Relaxed structures: SnSe2 on BiTeBr

In the stack, the two sheets are strained by up to about 3% to share a cell.

The stack (Bi3Br3Se8Sn4Te3), relaxed in r2SCAN+rVV10:
21
Lattice="7.527 0 0 3.7635 6.5186 0 0 0 24.2037" pbc="T T F"
Te 5.019 0.002 7.028
Te 1.256 2.17 7.028
Te 5.016 4.346 7.028
Bi 3.763 2.173 8.75
Bi 3.764 6.518 8.749
Bi 7.526 4.345 8.757
Br 6.277 2.187 10.544
Br 10.028 4.344 10.557
Br 6.277 6.507 10.552
Se 5.952 1.246 14.034
Se 2.189 1.267 14.028
Se 4.083 4.517 14.024
Se 7.836 4.516 14.019
Sn 0.31 0.169 15.627
Sn 4.073 0.169 15.625
Sn 2.192 3.429 15.622
Sn 5.956 3.431 15.624
Se 4.073 2.344 17.223
Se 7.834 2.344 17.222
Se 5.956 5.605 17.222
Se 9.718 5.598 17.223
